Relaxed structures: ZrC on InP(110)

The contact is strained to fit the semiconductor's face, in one or more orientations, and the learned potential PET-MAD chose the terminations. DFT then relaxed each cell, with the semiconductor's middle held.

A periodic cell with two interfaces (C50In46P51Zr62), relaxed in r2SCAN:
209
Lattice="0 5.9036 0 -16.6979 0 0 7.651 2.2521 40.3928" pbc="T T T"
P -14.611 1.476 1.044
P -10.436 1.476 1.044
P -6.262 1.476 1.044
P -2.087 1.476 1.044
In -12.524 5.904 1.044
In -8.349 5.904 1.044
In -4.175 5.904 1.044
In 0 5.904 1.044
In -14.611 2.952 3.131
In -10.436 2.952 3.131
In -6.262 2.952 3.131
In -2.087 2.952 3.131
P -12.524 4.428 3.131
P -8.349 4.428 3.131
P -4.175 4.428 3.131
P 0 4.428 3.131
P -14.611 1.476 5.218
P -10.436 1.476 5.218
P -6.262 1.476 5.218
P -2.087 1.476 5.218
In -12.524 5.904 5.218
In -8.349 5.904 5.218
In -4.174 5.904 5.218
In 0 5.904 5.218
In -6.454 3.06 7.168
In -2.096 3.072 7.196
P 0.099 4.336 7.187
P -4.258 4.374 7.164
In -14.486 2.883 7.395
In -10.455 2.92 7.41
P -8.467 4.552 7.401
P -12.504 4.48 7.477
P -2.083 1.362 9.069
In -4.273 5.971 9.087
In 0.056 5.873 9.158
P -6.153 1.794 9.327
P -14.604 1.456 9.608
P -10.413 1.497 9.637
In -12.481 5.874 9.731
In -8.375 5.726 9.835
In -5.233 3.734 10.695
In -0.589 4.34 11.347
In -2.397 1.397 11.524
Zr -6.059 6.442 11.641
In -10.555 2.234 12.12
In -14.38 2.004 12.161
P -12.235 5.019 12.436
P -10.007 4.986 12.462
P -7.592 2.266 12.726
P -4.355 2.268 12.749
P -0.429 2.228 12.763
P -6.95 4.44 12.838
P -2.599 5.127 12.795
P 1.265 5.236 12.86
Zr -2.424 3.243 14.6
Zr -12.402 3.296 14.606
Zr -9.038 3.343 14.645
Zr -0.706 6.185 14.603
Zr 0.94 3.307 14.689
Zr -10.789 6.228 14.662
Zr -7.449 6.226 14.671
Zr -4.075 6.186 14.679
Zr 2.648 6.188 14.699
Zr -5.777 3.187 14.769
C -9.125 1.317 15.809
C -2.429 1.262 15.806
C 0.954 1.289 15.841
C -12.405 1.354 15.817
C -4.076 4.241 15.836
C -0.724 4.228 15.816
C -10.792 4.27 15.838
C 2.652 4.256 15.846
C -5.785 1.254 15.874
C -7.454 4.23 15.95
Zr -10.766 2.309 17.298
Zr -7.438 2.297 17.341
Zr -4.071 2.257 17.319
Zr -0.738 2.272 17.295
Zr 2.605 2.286 17.31
Zr -12.417 5.231 17.324
Zr -9.092 5.249 17.317
Zr -5.764 5.219 17.316
Zr -2.406 5.219 17.298
Zr 0.935 5.24 17.323
C -12.432 3.286 18.585
C -9.101 3.277 18.591
C -5.75 3.263 18.602
C -2.406 3.263 18.57
C 0.93 3.271 18.583
C -10.766 6.238 18.583
C -7.429 6.227 18.599
C -4.071 6.219 18.592
C -0.734 6.218 18.57
C 2.595 6.227 18.587
Zr -12.436 1.316 19.975
Zr -9.1 1.321 19.969
Zr -5.745 1.302 19.965
Zr -2.405 1.297 19.97
Zr 0.93 1.308 19.974
Zr -10.768 4.269 19.978
Zr -7.419 4.266 19.977
Zr -4.076 4.251 19.965
Zr -0.738 4.252 19.975
Zr 2.591 4.26 19.977
C -10.772 2.304 21.299
C -7.421 2.304 21.301
C -4.067 2.292 21.304
C -0.737 2.291 21.308
C 2.589 2.296 21.308
C -5.746 5.248 21.296
C -2.398 5.243 21.303
C 0.924 5.243 21.309
C -12.438 5.255 21.303
C -9.098 5.256 21.3
Zr -9.096 3.299 22.624
Zr -5.743 3.286 22.619
Zr -2.4 3.274 22.642
Zr 4.254 3.293 22.647
Zr -10.773 6.25 22.631
Zr -7.421 6.249 22.618
Zr -4.066 6.233 22.63
Zr -0.739 6.23 22.649
Zr 2.587 6.234 22.649
Zr 0.928 3.278 22.657
C -9.1 1.346 23.997
C -10.774 4.284 24.008
C -7.422 4.289 23.995
C -4.062 4.267 24.013
C 2.583 4.265 24.033
C -5.735 7.23 24
C -2.397 7.207 24.028
C 4.253 7.228 24.022
C -0.739 4.25 24.053
C 0.924 7.208 24.05
Zr -5.746 5.258 25.247
Zr -10.76 2.333 25.279
Zr -7.427 2.336 25.257
Zr -4.064 2.301 25.276
Zr -0.739 2.288 25.344
Zr 2.577 2.291 25.318
Zr -9.096 5.288 25.282
Zr -2.388 5.253 25.315
Zr 0.917 5.254 25.337
Zr 4.26 5.277 25.291
C -5.732 3.32 26.699
C -9.087 3.387 26.712
C -4.056 6.209 26.736
C -10.776 6.287 26.741
C -7.415 6.286 26.696
C -2.376 3.232 26.822
C 0.917 3.238 26.844
C 4.241 3.309 26.767
C 2.56 6.192 26.779
C -0.751 6.207 26.854
Zr -5.771 7.202 27.831
Zr -10.738 4.325 27.943
Zr -7.404 4.329 27.924
Zr -4.115 4.271 27.89
Zr 2.619 4.276 27.909
Zr 4.285 7.237 27.932
Zr -9.079 7.341 27.907
Zr -0.739 4.202 28.044
Zr -2.4 7.223 27.993
Zr 0.898 7.225 28.075
P -10.884 2.403 29.691
P -7.202 2.393 29.676
P -9.09 5.571 29.724
P -5.379 5.365 29.802
P -0.902 2.16 30.037
P 3.81 5.402 29.955
P 2.611 7.256 30.207
In -4.358 2.067 30.345
In -2.341 4.783 30.552
In 0.991 4.835 30.558
Zr -9.055 3.501 30.897
In -7.053 6.146 31.678
In 5.642 6.123 31.712
In 3.577 2.212 32.811
P 1.463 3.821 32.945
In -0.677 2.401 32.999
P -7.045 3.834 33.042
P 5.715 3.782 33.007
P -2.788 3.87 32.998
In -4.932 2.299 33.061
In -8.954 2.069 33.238
In -6.96 5.204 35.175
In -2.785 5.204 35.175
In 1.389 5.204 35.175
In 5.564 5.204 35.175
P -9.047 6.68 35.175
P -4.873 6.68 35.175
P -0.698 6.68 35.175
P 3.476 6.68 35.175
In -9.047 2.252 37.262
In -4.873 2.252 37.262
In -0.698 2.252 37.262
In 3.476 2.252 37.262
P -6.96 3.728 37.262
P -2.785 3.728 37.262
P 1.389 3.728 37.262
P 5.564 3.728 37.262
In -6.96 5.204 39.349
In -2.785 5.204 39.349
In 1.389 5.204 39.349
In 5.564 5.204 39.349
P -9.047 6.68 39.349
P -4.873 6.68 39.349
P -0.698 6.68 39.349
P 3.476 6.68 39.349

A periodic cell with two interfaces (C19In23P25Zr25), relaxed in r2SCAN:
92
Lattice="0 5.9036 0 -8.349 0 0 2.2251 -1.4164 37.5289" pbc="T T T"
In -4.175 0 1.044
In 0 0 1.044
P -6.262 1.476 1.044
P -2.087 1.476 1.044
In -6.262 2.952 3.131
In -2.087 2.952 3.131
P -4.175 4.428 3.131
P 0 4.428 3.131
In -4.175 0 5.218
In 0 0 5.218
P -6.262 1.476 5.218
P -2.087 1.476 5.218
In -2.205 3.023 7.217
In -6.365 2.979 7.273
P -4.284 4.468 7.293
P -0.1 4.465 7.358
In -0.252 0.209 9.346
P -6.369 1.458 9.303
In -4.199 0.069 9.351
P -2.272 1.75 9.359
In -6.937 2.921 11.341
P -4.087 4.54 11.593
Zr -1.858 3.057 11.803
P -1.096 0.542 11.917
In -4.745 1.106 12.533
P -6.844 -0.307 13.517
Zr -2.5 -0.457 13.883
C -1.34 3.559 13.863
Zr -5.386 3.696 13.914
Zr 0.064 1.736 13.978
C -1.27 0.677 15.445
C -6.782 2.657 15.422
C -4.028 4.594 15.425
Zr -5.488 0.658 15.643
Zr -2.591 2.669 15.591
Zr 0.116 4.584 15.571
C -6.826 -0.3 17.124
C -4.053 1.647 17.133
C -1.283 3.604 17.132
Zr -2.666 -0.287 17.17
Zr 0.12 1.648 17.211
Zr -5.429 3.606 17.184
Zr -5.44 0.662 18.837
C -1.266 0.668 18.791
C -6.838 2.654 18.788
Zr -2.67 2.658 18.818
C -4.053 4.609 18.794
Zr 0.116 4.607 18.818
Zr -2.666 -0.292 20.418
Zr 0.12 1.657 20.437
Zr -5.451 3.621 20.422
C -6.844 -0.3 20.459
C -4.056 1.656 20.459
C -1.272 3.634 20.46
Zr -2.675 2.666 22.049
Zr 0.119 4.605 22.049
Zr -5.455 0.668 22.055
C -1.272 0.686 22.131
C -6.823 2.663 22.117
C -4.064 4.613 22.127
Zr -2.634 -0.286 23.621
Zr -5.475 3.615 23.616
Zr 0.097 1.651 23.654
C -6.858 -0.316 23.816
C -4.071 1.665 23.828
C -1.292 3.615 23.849
Zr -5.487 0.699 25.272
Zr -2.685 2.653 25.308
Zr 0.12 4.625 25.281
P -1.264 0.716 25.799
P -6.461 2.937 26.015
In -3.449 -0.703 26.709
In 0.878 0.515 27.774
P -2.014 3.435 27.842
In -3.989 1.673 28.228
P -6.283 2.806 28.247
P 0.079 0.077 30.196
In -1.962 4.481 30.213
P -4.037 0.077 30.256
In -6.18 4.517 30.252
In -4.037 1.535 32.311
In 0.138 1.535 32.311
P -6.124 3.011 32.311
P -1.949 3.011 32.311
P -4.037 0.06 34.398
P 0.138 0.06 34.398
In -6.124 4.487 34.398
In -1.949 4.487 34.398
In -4.037 1.535 36.485
In 0.138 1.535 36.485
P -6.124 3.011 36.485
P -1.949 3.011 36.485
